Relaxed crystal structures

AgAl2Cl8 (C2/m), relaxed in r2SCAN+rVV10:
{"group": "C2/m", "cell": {"a": 11.959, "b": 7.528, "c": 6.487, "beta": 89.27}, "sites": [["Ag", "2a", 0, 0, 0], ["Al", "4i", 0.2055, 0, 0.3327], ["Cl", "4i", 0.1631, 0, 0.6519], ["Cl", "4i", 0.3786, 0, 0.2831], ["Cl", "8j", 0.1194, 0.22, 0.1775]]}

Cs2AgCuCl5 (P4/mmm), relaxed in r2SCAN+rVV10:
{"group": "P4/mmm", "cell": {"a": 7.211, "c": 4.967}, "sites": [["Cs", "2e", 0, 0.5, 0.5], ["Cu", "1a", 0, 0, 0], ["Ag", "1c", 0.5, 0.5, 0], ["Cl", "4j", 0.2237, 0.2237, 0], ["Cl", "1d", 0.5, 0.5, 0.5]]}
